Relaxed structures from a DFT study of the (11-29)[1-100] symmetric tilt grain boundary in hcp Ru

They can include metastable forms and reference structures, such as a clean host or a free molecule. Learned potentials proposed many of the starting structures, and made any amorphous part.

One form of the boundary (Ru108), relaxed in r2SCAN:
108
Lattice="4.6836 0 0 -2.3418 12.8934 0 0 0 24.7812" pbc="T T T"
Ru -1.157 8.724 0.105
Ru 0.391 2.889 0.378
Ru 1.173 9.995 0.551
Ru 2.746 4.178 0.794
Ru -1.177 11.258 0.996
Ru 0.392 5.462 1.262
Ru 1.172 12.541 1.47
Ru 2.725 6.748 1.685
Ru 1.178 0.926 1.91
Ru 0.386 8.02 2.158
Ru 3.512 2.187 2.371
Ru 2.733 9.279 2.597
Ru 1.174 3.478 2.796
Ru 0.392 10.556 3.043
Ru 3.513 4.727 3.259
Ru -1.932 11.841 3.491
Ru 1.138 6.043 3.691
Ru 2.744 0.227 3.937
Ru -1.16 7.306 4.148
Ru 0.374 1.489 4.399
Ru 1.181 8.573 4.625
Ru 2.783 2.779 4.797
Ru -1.165 9.868 5.042
Ru 0.353 4.08 5.277
Ru 1.218 11.137 5.456
Ru 2.671 5.276 5.582
Ru -1.178 12.466 5.916
Ru 0.449 6.58 6.224
Ru 3.603 0.861 6.521
Ru 2.771 7.901 6.628
Ru 1.239 2.147 6.718
Ru 0.432 9.152 7.049
Ru 2.7 10.468 7.493
Ru 3.495 5.43 7.804
Ru 0.329 11.638 7.768
Ru 1.099 4.397 7.858
Ru 3.542 2.791 8.4
Ru 1.971 8.5 8.945
Ru 1.096 1.359 8.993
Ru -0.315 7.44 9.072
Ru 3.538 0.234 9.457
Ru 1.913 6.056 9.685
Ru -1.184 11.802 9.862
Ru -0.347 4.754 10.077
Ru 1.141 10.604 10.223
Ru 1.948 3.458 10.426
Ru -1.13 9.291 10.756
Ru -0.385 2.244 10.911
Ru 1.135 7.987 11.234
Ru 1.955 0.92 11.409
Ru -1.164 6.742 11.658
Ru 1.951 12.542 11.865
Ru 1.186 5.428 12.076
Ru -0.393 11.254 12.265
Ru 3.499 4.169 12.496
Ru 1.951 10.005 12.768
Ru 1.169 2.898 12.942
Ru -0.404 8.715 13.184
Ru 3.519 1.635 13.387
Ru 1.95 7.431 13.652
Ru 1.17 0.352 13.86
Ru -0.383 6.145 14.075
Ru 1.164 11.967 14.3
Ru 1.956 4.873 14.548
Ru -1.17 10.706 14.762
Ru -0.391 3.614 14.987
Ru 1.168 9.416 15.186
Ru 1.95 2.338 15.434
Ru -1.171 8.167 15.65
Ru 4.274 1.053 15.882
Ru 1.203 6.85 16.081
Ru -0.402 12.666 16.328
Ru 3.502 5.587 16.539
Ru 1.968 11.404 16.79
Ru 1.161 4.321 17.016
Ru -0.441 10.114 17.188
Ru 3.507 3.026 17.433
Ru 1.989 8.814 17.667
Ru 1.123 1.756 17.846
Ru -0.33 7.617 17.973
Ru 3.52 0.427 18.307
Ru 1.892 6.314 18.614
Ru -1.261 12.032 18.912
Ru -0.429 4.992 19.019
Ru 1.103 10.746 19.108
Ru 1.91 3.741 19.44
Ru -0.358 2.426 19.884
Ru 2.012 1.255 20.159
Ru -1.154 7.463 20.195
Ru 1.243 8.496 20.249
Ru -1.2 10.103 20.79
Ru 0.371 4.394 21.336
Ru 1.246 11.535 21.383
Ru 2.657 5.453 21.463
Ru -1.197 12.659 21.848
Ru 0.429 6.837 22.076
Ru 3.526 1.091 22.253
Ru 2.689 8.14 22.468
Ru 1.2 2.289 22.614
Ru 0.394 9.435 22.817
Ru 3.472 3.602 23.146
Ru 2.727 10.649 23.302
Ru 1.207 4.906 23.625
Ru 0.387 11.974 23.799
Ru 3.506 6.152 24.049
Ru 0.391 0.352 24.256
Ru 1.156 7.465 24.466
Ru 2.735 1.64 24.656

One form of the boundary (Ru108), relaxed in r2SCAN:
108
Lattice="4.6836 0 0 -2.3418 12.8934 0 0 0 24.7983" pbc="T T T"
Ru 2.717 8.065 0.163
Ru -0.386 2.281 0.356
Ru 0.389 9.339 0.618
Ru 1.953 3.554 0.805
Ru 2.728 10.612 1.067
Ru -0.376 4.828 1.26
Ru 0.374 11.89 1.509
Ru 1.955 6.094 1.719
Ru 0.391 0.298 1.922
Ru -0.39 7.365 2.188
Ru 2.745 1.554 2.375
Ru 1.949 8.634 2.648
Ru 0.384 2.846 2.811
Ru -0.396 9.904 3.07
Ru 2.762 4.121 3.256
Ru 1.913 11.171 3.473
Ru 0.389 5.428 3.75
Ru -0.349 12.488 3.944
Ru 2.759 6.703 4.197
Ru 4.263 0.915 4.396
Ru 0.441 7.865 4.636
Ru 1.899 2.069 4.726
Ru 2.677 9.235 5.093
Ru -0.277 3.481 5.262
Ru 0.411 10.554 5.571
Ru 1.966 4.808 5.68
Ru -1.979 11.81 5.755
Ru 0.359 1.475 6.911
Ru 2.695 2.688 6.911
Ru -0.205 5.767 6.911
Ru 1.985 7.242 6.911
Ru -0.343 8.494 6.911
Ru 0.395 12.865 6.911
Ru 1.966 4.808 8.143
Ru -1.979 11.81 8.067
Ru 0.411 10.554 8.251
Ru -0.277 3.481 8.56
Ru 2.677 9.235 8.73
Ru 1.899 2.069 9.096
Ru 0.441 7.865 9.186
Ru 4.263 0.915 9.426
Ru 2.759 6.703 9.625
Ru -0.349 12.488 9.879
Ru 0.389 5.428 10.072
Ru 1.913 11.171 10.349
Ru 2.762 4.121 10.566
Ru -0.396 9.904 10.752
Ru 0.384 2.846 11.011
Ru 1.949 8.634 11.174
Ru 2.745 1.554 11.448
Ru -0.39 7.365 11.634
Ru 0.391 0.298 11.9
Ru 1.955 6.094 12.103
Ru 0.374 11.89 12.314
Ru -0.376 4.828 12.562
Ru 2.728 10.612 12.755
Ru 1.953 3.554 13.017
Ru 0.389 9.339 13.204
Ru -0.386 2.281 13.466
Ru 2.717 8.065 13.659
Ru 1.968 1.003 13.908
Ru 0.387 6.799 14.118
Ru 1.951 12.595 14.321
Ru 2.731 5.528 14.587
Ru -0.403 11.339 14.774
Ru 0.392 4.26 15.047
Ru 1.957 10.047 15.211
Ru 2.738 2.99 15.469
Ru -0.42 8.772 15.655
Ru 0.429 1.722 15.873
Ru 1.953 7.465 16.149
Ru 2.691 0.405 16.343
Ru -0.417 6.19 16.597
Ru -1.921 11.979 16.795
Ru 1.901 5.028 17.035
Ru 0.443 10.825 17.126
Ru -0.335 3.659 17.492
Ru 2.619 9.412 17.661
Ru 1.931 2.339 17.971
Ru 0.376 8.086 18.079
Ru 4.321 1.083 18.154
Ru 1.946 0.028 19.31
Ru 2.685 4.4 19.31
Ru 0.357 5.652 19.31
Ru 2.547 7.126 19.31
Ru -0.353 10.205 19.31
Ru 1.983 11.418 19.31
Ru 4.321 1.083 20.466
Ru 0.376 8.086 20.542
Ru 1.931 2.339 20.65
Ru 2.619 9.412 20.96
Ru -0.335 3.659 21.129
Ru 0.443 10.825 21.495
Ru 1.901 5.028 21.585
Ru -1.921 11.979 21.825
Ru -0.417 6.19 22.024
Ru 2.691 0.405 22.278
Ru 1.953 7.465 22.471
Ru 0.429 1.722 22.748
Ru -0.42 8.772 22.965
Ru 2.738 2.99 23.152
Ru 1.957 10.047 23.41
Ru 0.392 4.26 23.573
Ru -0.403 11.339 23.847
Ru 2.731 5.528 24.033
Ru 1.951 12.595 24.3
Ru 0.387 6.799 24.502
Ru 1.968 1.003 24.713

One form of the boundary (Ru108), relaxed in r2SCAN:
108
Lattice="4.6836 0 0 -2.3418 12.8934 0 0 0 24.7819" pbc="T T T"
Ru 1.568 11.906 0.133
Ru 0.006 6.092 0.341
Ru 1.56 0.299 0.556
Ru 2.355 7.37 0.781
Ru 3.904 1.571 1.029
Ru 0.005 8.631 1.242
Ru 1.568 2.83 1.468
Ru 2.351 9.922 1.667
Ru 3.911 4.107 1.915
Ru 0.006 11.171 2.13
Ru 1.586 5.392 2.363
Ru 2.315 12.488 2.563
Ru -0.764 6.671 2.809
Ru 2.358 0.857 3.02
Ru 1.55 7.933 3.271
Ru 0.015 2.123 3.496
Ru -0.725 9.223 3.669
Ru 2.352 3.419 3.912
Ru 1.529 10.524 4.147
Ru 0.052 4.688 4.327
Ru -0.837 11.719 4.454
Ru 2.34 6.017 4.788
Ru 3.966 0.131 5.096
Ru 0.096 7.306 5.395
Ru 1.604 1.453 5.5
Ru 2.415 8.593 5.589
Ru 3.948 2.703 5.918
Ru 1.535 4.017 6.362
Ru -0.837 5.187 6.64
Ru 2.266 10.842 6.732
Ru -0.02 11.88 6.676
Ru 0.024 9.239 7.271
Ru 0.795 2.054 7.818
Ru 3.193 0.997 7.944
Ru 2.261 7.808 7.864
Ru 0.02 6.684 8.329
Ru -1.605 12.505 8.557
Ru 2.325 5.358 8.732
Ru 0.819 11.202 8.949
Ru -0.035 4.16 9.096
Ru -1.57 9.907 9.298
Ru 2.377 2.847 9.627
Ru 0.78 8.694 9.783
Ru -0.041 1.543 10.107
Ru 3.12 7.369 10.28
Ru 2.344 0.298 10.53
Ru 0.775 6.097 10.737
Ru 2.352 11.878 10.947
Ru 3.114 4.81 11.136
Ru -0.019 10.619 11.367
Ru 0.774 3.561 11.64
Ru 2.334 9.347 11.814
Ru 3.103 2.271 12.056
Ru 0.001 8.084 12.259
Ru 0.774 0.987 12.524
Ru 2.336 6.801 12.732
Ru 0.782 12.594 12.947
Ru -0.013 5.523 13.172
Ru -1.562 11.323 13.42
Ru 2.337 4.262 13.633
Ru 0.774 10.063 13.859
Ru -0.009 2.972 14.058
Ru -1.569 8.787 14.305
Ru 2.336 1.723 14.521
Ru 0.756 7.501 14.754
Ru 0.027 0.406 14.954
Ru 3.105 6.222 15.2
Ru -0.016 12.037 15.411
Ru 0.791 4.96 15.662
Ru 2.327 10.77 15.887
Ru 3.066 3.67 16.06
Ru -0.011 9.475 16.303
Ru 0.813 2.369 16.538
Ru 2.29 8.205 16.718
Ru 3.179 1.175 16.844
Ru 0.002 6.876 17.179
Ru -1.624 12.763 17.487
Ru 2.246 5.587 17.786
Ru 0.737 11.44 17.891
Ru -0.074 4.3 17.98
Ru -1.606 10.191 18.309
Ru 0.807 8.877 18.753
Ru 3.179 7.706 19.031
Ru 2.362 1.014 19.067
Ru 0.076 2.051 19.123
Ru 2.318 3.655 19.662
Ru 1.546 10.839 20.209
Ru 0.081 5.085 20.255
Ru -0.851 11.897 20.335
Ru 2.322 6.21 20.72
Ru 3.946 0.389 20.948
Ru 0.017 7.535 21.123
Ru 1.523 1.691 21.34
Ru 2.377 8.734 21.487
Ru 3.912 2.986 21.689
Ru -0.035 10.046 22.018
Ru 1.561 4.2 22.174
Ru 2.383 11.35 22.497
Ru -0.778 5.525 22.671
Ru -0.002 12.596 22.921
Ru 1.567 6.796 23.128
Ru -0.01 1.016 23.338
Ru -0.773 8.084 23.527
Ru 2.361 2.275 23.758
Ru 1.567 9.333 24.031
Ru 0.007 3.546 24.205
Ru -0.761 10.623 24.447
Ru 2.341 4.809 24.649

One form of the boundary (Ru214), relaxed in r2SCAN:
214
Lattice="9.3673 0 0 2.3418 12.8934 0 0 0 24.5201" pbc="T T T"
Ru 1.964 8.142 0.031
Ru 6.638 8.129 0.001
Ru 3.531 2.304 0.29
Ru 8.215 2.295 0.286
Ru 4.293 9.392 0.467
Ru 8.971 9.392 0.467
Ru 1.189 3.59 0.718
Ru 5.871 3.584 0.706
Ru 1.955 10.673 0.902
Ru 6.638 10.679 0.878
Ru 8.2 4.848 1.176
Ru 3.531 4.858 1.204
Ru 4.302 11.944 1.367
Ru 8.991 11.942 1.364
Ru 1.189 6.148 1.6
Ru 5.848 6.139 1.637
Ru 4.316 0.33 1.794
Ru 8.999 0.317 1.794
Ru 3.501 7.402 2.034
Ru 8.176 7.402 2.037
Ru 1.96 1.595 2.283
Ru 6.645 1.591 2.282
Ru 5.847 8.705 2.493
Ru 10.541 8.688 2.513
Ru 4.325 2.9 2.711
Ru 8.995 2.879 2.701
Ru 3.515 9.979 2.921
Ru 8.182 10 2.897
Ru 6.667 4.147 3.18
Ru 1.996 4.151 3.196
Ru 10.543 11.236 3.385
Ru 5.858 11.266 3.362
Ru 9.033 5.381 3.545
Ru 4.281 5.451 3.666
Ru 3.519 12.534 3.805
Ru 8.218 12.536 3.804
Ru 1.974 6.74 4.098
Ru 6.57 6.746 4.076
Ru 3.538 0.935 4.265
Ru 8.21 0.882 4.265
Ru 8.921 8.061 4.424
Ru 4.212 7.988 4.457
Ru 1.231 2.192 4.708
Ru 5.917 2.195 4.703
Ru 6.586 9.3 4.929
Ru 1.914 9.239 4.964
Ru 8.222 3.429 5.252
Ru 3.519 3.504 5.301
Ru 9.027 10.539 5.413
Ru 4.35 10.642 5.418
Ru 1.252 4.609 5.639
Ru 5.946 4.596 5.631
Ru 8.254 5.853 5.787
Ru 11.242 11.84 5.792
Ru 6.59 11.865 5.775
Ru 2.135 0.492 6.39
Ru 6.815 0.53 6.437
Ru 4.399 1.445 6.657
Ru 9.104 1.416 6.663
Ru 9.684 8.353 6.742
Ru 4.893 8.472 6.724
Ru 2.647 7.193 6.84
Ru 7.19 7.669 6.901
Ru 5.081 6.003 7.472
Ru 9.872 5.958 7.631
Ru 2.762 4.683 7.738
Ru 3.436 11.579 7.728
Ru 8.138 11.577 7.711
Ru 7.4 4.593 7.82
Ru 10.518 10.469 7.942
Ru 5.846 10.511 7.957
Ru 5.059 3.389 8.187
Ru 9.749 3.366 8.232
Ru 2.777 2.052 8.622
Ru 7.476 2.076 8.615
Ru 3.418 9.18 8.581
Ru 8.168 9.196 8.619
Ru 5.838 7.939 9.038
Ru 10.569 7.93 9.043
Ru 0.399 0.838 9.117
Ru 5.08 0.841 9.099
Ru 3.492 6.616 9.41
Ru 8.146 6.623 9.424
Ru 9.763 12.443 9.582
Ru 5.083 12.45 9.576
Ru 5.865 5.351 9.835
Ru 1.206 5.32 9.92
Ru 2.686 11.152 10.087
Ru 7.379 11.157 10.083
Ru 3.517 4.059 10.216
Ru 8.204 4.06 10.243
Ru 5.039 9.906 10.533
Ru 9.749 9.909 10.571
Ru 1.183 2.797 10.693
Ru 5.869 2.8 10.677
Ru 2.736 8.599 10.993
Ru 7.413 8.597 10.993
Ru 3.51 1.512 11.089
Ru 8.19 1.51 11.087
Ru 5.062 7.313 11.44
Ru 9.736 7.321 11.425
Ru 1.172 0.254 11.624
Ru 5.857 0.251 11.618
Ru 7.4 6.032 11.849
Ru 2.736 6.043 11.861
Ru 5.826 11.868 12.04
Ru 10.514 11.875 12.047
Ru 5.072 4.764 12.261
Ru 9.745 4.751 12.291
Ru 3.494 10.599 12.546
Ru 8.178 10.589 12.55
Ru 2.738 3.502 12.727
Ru 7.416 3.501 12.727
Ru 5.838 9.309 12.966
Ru 10.52 9.303 12.978
Ru 5.071 2.214 13.138
Ru 9.754 2.221 13.162
Ru 3.51 8.046 13.436
Ru 8.179 8.036 13.464
Ru 7.407 0.949 13.627
Ru 2.718 0.952 13.624
Ru 10.52 6.745 13.86
Ru 5.861 6.754 13.897
Ru 2.71 12.576 14.054
Ru 7.393 12.564 14.055
Ru 3.534 5.491 14.297
Ru 8.208 5.491 14.294
Ru 5.064 11.302 14.542
Ru 9.749 11.299 14.543
Ru 1.168 4.205 14.773
Ru 5.862 4.188 14.753
Ru 2.714 10.014 14.961
Ru 7.384 9.994 14.971
Ru 3.528 2.894 15.157
Ru 8.194 2.914 15.181
Ru 5.042 8.747 15.44
Ru 9.713 8.742 15.456
Ru 5.851 1.627 15.622
Ru 1.166 1.658 15.645
Ru 2.676 7.512 15.805
Ru 7.428 7.442 15.926
Ru 3.491 0.358 16.064
Ru 8.19 0.359 16.065
Ru 5.139 6.148 16.336
Ru 9.735 6.154 16.358
Ru 3.499 12.011 16.525
Ru 8.171 11.959 16.525
Ru 2.788 4.832 16.684
Ru 7.497 4.906 16.717
Ru 5.792 10.699 16.963
Ru 10.478 10.701 16.968
Ru 5.123 3.593 17.189
Ru 9.795 3.655 17.224
Ru 3.488 9.465 17.512
Ru 8.19 9.389 17.561
Ru 7.359 2.252 17.678
Ru 2.682 2.354 17.673
Ru 5.764 8.298 17.891
Ru 10.457 8.285 17.899
Ru 5.119 1.028 18.035
Ru 3.455 7.041 18.047
Ru 0.467 1.054 18.052
Ru 4.894 12.364 18.697
Ru 9.574 12.402 18.65
Ru 7.31 11.448 18.917
Ru 2.605 11.477 18.923
Ru 6.816 4.422 18.984
Ru 2.025 4.54 19.002
Ru 9.062 5.701 19.1
Ru 4.519 5.225 19.161
Ru 6.628 6.89 19.732
Ru 1.837 6.935 19.891
Ru 3.571 1.317 19.971
Ru 8.273 1.315 19.988
Ru 8.947 8.211 19.998
Ru 4.309 8.301 20.08
Ru 1.191 2.424 20.203
Ru 5.863 2.382 20.217
Ru 6.651 9.504 20.447
Ru 1.96 9.527 20.492
Ru 8.291 3.714 20.841
Ru 3.541 3.697 20.879
Ru 4.233 10.818 20.875
Ru 8.932 10.841 20.882
Ru 1.14 4.963 21.303
Ru 5.871 4.954 21.298
Ru 6.629 12.053 21.359
Ru 11.311 12.055 21.377
Ru 3.563 6.27 21.684
Ru 8.217 6.277 21.67
Ru 6.626 0.443 21.836
Ru 1.946 0.451 21.842
Ru 5.844 7.542 22.095
Ru 10.503 7.574 22.18
Ru 4.33 1.736 22.343
Ru 9.023 1.741 22.347
Ru 3.505 8.834 22.503
Ru 8.192 8.834 22.476
Ru 1.96 2.985 22.832
Ru 6.67 2.987 22.793
Ru 5.841 10.094 22.937
Ru 10.526 10.097 22.953
Ru 4.296 4.296 23.253
Ru 8.973 4.294 23.253
Ru 3.52 11.384 23.347
Ru 8.199 11.381 23.349
Ru 1.974 5.572 23.685
Ru 6.648 5.58 23.7
Ru 5.852 12.642 23.878
Ru 10.537 12.639 23.884
Ru 4.309 6.862 24.109
Ru 8.973 6.85 24.121
Ru 1.195 1.018 24.308
Ru 5.883 1.025 24.3

One form of the boundary (Ru106), relaxed in r2SCAN:
106
Lattice="4.6836 0 0 -2.3418 12.8934 0 0 0 24.2923" pbc="T T T"
Ru 2.306 11.375 0.247
Ru 0.747 5.567 0.418
Ru -0.062 12.654 0.693
Ru 3.098 6.845 0.845
Ru -0.073 1.006 1.116
Ru 0.74 8.105 1.306
Ru 2.29 2.314 1.577
Ru -1.586 9.416 1.739
Ru -0.044 3.606 1.96
Ru 0.773 10.667 2.222
Ru 2.303 4.866 2.445
Ru -1.639 11.96 2.713
Ru -0.026 6.152 2.855
Ru 3.066 0.349 3.195
Ru 2.299 7.452 3.295
Ru 0.561 1.62 3.496
Ru 0.008 8.7 3.712
Ru 3.117 2.955 4.036
Ru 2.316 10.026 4.296
Ru 0.789 4.116 4.441
Ru 0.04 11.086 4.631
Ru 3.009 5.51 4.834
Ru 0.89 7.042 5.468
Ru 3.172 7.949 5.648
Ru 1.614 1.828 5.651
Ru 3.927 0.657 5.836
Ru -0.758 12.35 6.505
Ru -0.001 5.072 6.673
Ru 1.638 11.067 6.736
Ru 2.401 3.939 6.864
Ru -0.761 9.768 7.231
Ru 0.008 2.635 7.462
Ru 1.643 8.465 7.63
Ru 2.433 1.386 7.967
Ru -0.726 7.226 8.04
Ru 0.015 0.104 8.392
Ru 1.619 5.934 8.519
Ru 0.064 11.721 8.832
Ru -0.767 4.615 9.006
Ru 2.389 10.456 9.212
Ru 1.591 3.378 9.452
Ru 0.05 9.175 9.648
Ru 3.966 2.089 9.912
Ru 2.384 7.89 10.06
Ru 1.602 0.803 10.379
Ru 0.047 6.624 10.558
Ru 1.604 12.42 10.817
Ru 2.366 5.347 10.965
Ru -0.729 11.15 11.247
Ru 0.037 4.075 11.469
Ru 1.609 9.881 11.678
Ru 2.379 2.797 11.903
Ru -0.738 8.595 12.106
Ru 0.035 1.518 12.393
Ru 1.595 7.326 12.564
Ru 2.404 0.239 12.839
Ru -0.756 6.049 12.991
Ru 2.415 11.887 13.262
Ru 1.602 4.789 13.452
Ru 0.052 10.58 13.723
Ru 3.928 3.478 13.885
Ru 2.386 9.288 14.106
Ru 1.568 2.226 14.368
Ru 0.039 8.028 14.591
Ru 3.981 0.933 14.86
Ru 2.368 6.741 15.002
Ru -0.724 12.544 15.341
Ru 0.043 5.441 15.441
Ru 1.78 11.274 15.642
Ru 2.334 4.194 15.859
Ru -0.775 9.939 16.182
Ru 0.025 2.868 16.442
Ru 1.553 8.778 16.587
Ru 2.302 1.807 16.777
Ru -0.667 7.383 16.981
Ru 1.451 5.851 17.614
Ru -0.83 4.944 17.794
Ru 0.728 11.065 17.797
Ru -1.585 12.236 17.982
Ru 3.1 0.544 18.652
Ru 2.343 7.822 18.82
Ru 0.704 1.827 18.882
Ru -0.059 8.954 19.01
Ru 3.102 3.125 19.377
Ru 2.334 10.258 19.608
Ru 0.699 4.428 19.776
Ru -0.091 11.507 20.113
Ru 3.068 5.667 20.186
Ru 2.327 12.789 20.538
Ru 0.723 6.959 20.665
Ru 2.278 1.172 20.978
Ru 3.109 8.278 21.152
Ru -0.047 2.437 21.358
Ru 0.751 9.516 21.598
Ru 2.292 3.718 21.795
Ru -1.624 10.804 22.058
Ru -0.043 5.003 22.206
Ru 0.74 12.091 22.525
Ru 2.295 6.269 22.704
Ru 0.738 0.474 22.963
Ru -0.024 7.546 23.112
Ru 3.071 1.743 23.393
Ru 2.305 8.818 23.615
Ru 0.733 3.012 23.824
Ru -0.037 10.096 24.049
Ru 3.08 4.298 24.252

The cleaved cell (Ru108, net moment 2 μB), relaxed in r2SCAN with forces of up to 0.11 eV/Å left:
108
Lattice="4.6836 0 0 -2.3418 12.8934 0 0 0 37.7812" pbc="T T F"
Ru 3.493 5.262 6.727
Ru 1.189 4.096 7.116
Ru -0.383 9.781 7.363
Ru 3.499 2.825 7.529
Ru 1.916 8.629 7.756
Ru 1.163 1.545 7.971
Ru -0.389 7.354 8.115
Ru 3.518 0.28 8.394
Ru 1.923 6.095 8.534
Ru -1.166 11.878 8.795
Ru -0.383 4.76 9.029
Ru 1.184 10.634 9.178
Ru 1.945 3.486 9.459
Ru -1.197 9.297 9.683
Ru -0.386 2.219 9.909
Ru 1.166 8.023 10.097
Ru 1.947 0.946 10.34
Ru -1.18 6.759 10.584
Ru 1.952 12.562 10.773
Ru 1.176 5.489 11.014
Ru -0.388 11.287 11.215
Ru 3.508 4.197 11.458
Ru 1.945 10.027 11.691
Ru 1.164 2.926 11.921
Ru -0.386 8.733 12.104
Ru 3.506 1.651 12.359
Ru 1.948 7.473 12.583
Ru 1.165 0.374 12.809
Ru -0.385 6.182 13.021
Ru 1.161 12.001 13.252
Ru 1.948 4.913 13.495
Ru -1.171 10.732 13.687
Ru -0.396 3.65 13.955
Ru 1.165 9.45 14.133
Ru 1.942 2.371 14.389
Ru -1.173 8.2 14.578
Ru 4.273 1.082 14.829
Ru 1.205 6.894 15.029
Ru -0.408 12.705 15.292
Ru 3.5 5.627 15.487
Ru 1.965 11.436 15.727
Ru 1.161 4.362 15.967
Ru -0.447 10.147 16.129
Ru 3.505 3.062 16.383
Ru 1.993 8.846 16.605
Ru 1.12 1.791 16.798
Ru -0.329 7.658 16.905
Ru 3.517 0.457 17.257
Ru 1.889 6.349 17.549
Ru -1.255 12.07 17.836
Ru -0.43 5.026 17.972
Ru 1.107 10.772 18.048
Ru 1.912 3.783 18.381
Ru -0.363 2.471 18.827
Ru 2.014 1.299 19.111
Ru -1.135 7.481 19.132
Ru 1.267 8.53 19.202
Ru -1.181 10.126 19.745
Ru 0.4 4.415 20.294
Ru 1.272 11.56 20.325
Ru 2.688 5.479 20.429
Ru -1.169 12.684 20.796
Ru 0.451 6.853 21.013
Ru 3.545 1.119 21.193
Ru 2.712 8.158 21.403
Ru 1.226 2.31 21.576
Ru 0.421 9.46 21.75
Ru 3.493 3.623 22.094
Ru -1.934 10.672 22.246
Ru 1.231 4.927 22.589
Ru 0.41 11.999 22.738
Ru 3.534 6.175 22.995
Ru 0.41 0.374 23.195
Ru 1.181 7.482 23.405
Ru 2.753 1.655 23.617
Ru -1.136 8.733 23.822
Ru 0.413 2.907 24.113
Ru 1.186 10.014 24.261
Ru 2.774 4.2 24.541
Ru -1.155 11.275 24.721
Ru 0.412 5.477 25.009
Ru 1.186 12.561 25.179
Ru 2.751 6.748 25.423
Ru 1.197 0.931 25.644
Ru 0.411 8.024 25.873
Ru 3.527 2.218 26.111
Ru 2.751 9.297 26.299
Ru 1.199 3.498 26.546
Ru 0.415 10.588 26.757
Ru 3.542 4.752 27.03
Ru -1.936 11.848 27.193
Ru 1.199 6.044 27.446
Ru 2.745 0.229 27.655
Ru -1.141 7.316 27.876
Ru 0.392 1.49 28.099
Ru 1.193 8.587 28.318
Ru 2.776 2.825 28.595
Ru -1.142 9.86 28.744
Ru 0.421 4.078 29.007
Ru 1.173 11.197 29.243
Ru 2.771 5.368 29.393
Ru -1.144 12.442 29.649
Ru 0.414 6.641 29.816
Ru 3.5 0.834 30.028
Ru 2.748 7.923 30.243
Ru 1.195 1.976 30.411
Ru 0.439 9.2 30.659
Ru 2.745 10.357 31.054

The cleaved cell (Ru108, net moment 1.5 μB), relaxed in r2SCAN:
108
Lattice="4.6836 0 0 -2.3418 12.8934 0 0 0 37.7812" pbc="T T F"
Ru -1.187 7.77 6.605
Ru 1.197 6.595 7.001
Ru -0.379 12.295 7.256
Ru 3.506 5.328 7.426
Ru 1.914 11.138 7.649
Ru 1.163 4.055 7.856
Ru -0.395 9.858 8.017
Ru 3.519 2.783 8.279
Ru 1.927 8.612 8.427
Ru 1.177 1.498 8.684
Ru -0.383 7.273 8.914
Ru 3.527 0.248 9.081
Ru 1.948 5.996 9.349
Ru -1.194 11.812 9.577
Ru -0.388 4.724 9.791
Ru 1.164 10.542 10.003
Ru 1.954 3.454 10.23
Ru -1.18 9.267 10.462
Ru -0.389 2.177 10.665
Ru 1.177 7.993 10.889
Ru 1.953 0.908 11.115
Ru -1.173 6.711 11.36
Ru 1.941 12.531 11.573
Ru 1.172 5.429 11.801
Ru -0.395 11.237 12.003
Ru 3.508 4.153 12.242
Ru 1.951 9.982 12.488
Ru 1.163 2.882 12.694
Ru -0.385 8.698 12.9
Ru 3.505 1.619 13.142
Ru 1.948 7.429 13.368
Ru 1.162 0.342 13.59
Ru -0.387 6.146 13.817
Ru 1.161 11.964 14.037
Ru 1.951 4.872 14.279
Ru -1.169 10.699 14.492
Ru -0.394 3.612 14.726
Ru 1.166 9.412 14.928
Ru 1.945 2.334 15.173
Ru -1.173 8.155 15.357
Ru 4.273 1.047 15.617
Ru 1.207 6.849 15.817
Ru -0.411 12.661 16.064
Ru 3.502 5.583 16.279
Ru 1.966 11.392 16.506
Ru 1.165 4.316 16.751
Ru -0.448 10.1 16.918
Ru 3.507 3.019 17.163
Ru 1.989 8.802 17.381
Ru 1.12 1.748 17.572
Ru -0.336 7.607 17.693
Ru 3.518 0.415 18.031
Ru 1.897 6.311 18.336
Ru -1.258 12.037 18.632
Ru -0.428 4.984 18.753
Ru 1.1 10.73 18.835
Ru 1.922 3.747 19.179
Ru -0.344 2.429 19.627
Ru 2.029 1.261 19.886
Ru -1.127 7.447 19.927
Ru 1.276 8.488 19.986
Ru -1.185 10.09 20.518
Ru 0.402 4.393 21.073
Ru 1.273 11.537 21.094
Ru 2.687 5.449 21.219
Ru -1.177 12.649 21.555
Ru 0.453 6.832 21.812
Ru 3.545 1.094 21.961
Ru 2.715 8.132 22.197
Ru 1.221 2.282 22.343
Ru 0.412 9.429 22.549
Ru 3.491 3.593 22.872
Ru 2.747 10.634 23.022
Ru 1.227 4.897 23.374
Ru 0.405 11.96 23.509
Ru 3.534 6.141 23.799
Ru 0.409 0.334 23.968
Ru 1.181 7.451 24.208
Ru 2.753 1.624 24.374
Ru -1.135 8.695 24.636
Ru 0.413 2.874 24.875
Ru 1.187 9.974 25.059
Ru 2.775 4.164 25.321
Ru -1.154 11.24 25.507
Ru 0.419 5.464 25.799
Ru 1.187 12.525 25.96
Ru 2.748 6.737 26.219
Ru 1.198 0.909 26.408
Ru 0.398 7.993 26.687
Ru 3.533 2.187 26.867
Ru 2.749 9.266 27.096
Ru 1.199 3.469 27.302
Ru 0.403 10.545 27.548
Ru 3.549 4.734 27.788
Ru -1.931 11.804 27.975
Ru 1.175 6.054 28.267
Ru 2.754 0.192 28.417
Ru -1.146 7.335 28.697
Ru 0.412 1.467 28.872
Ru 1.168 8.601 29.057
Ru 2.773 2.789 29.336
Ru -1.132 9.855 29.478
Ru 0.436 3.998 29.701
Ru 1.193 11.162 29.92
Ru 2.769 5.248 30.104
Ru -1.136 12.399 30.345
Ru 3.514 0.793 30.776
Ru 1.213 1.949 31.176
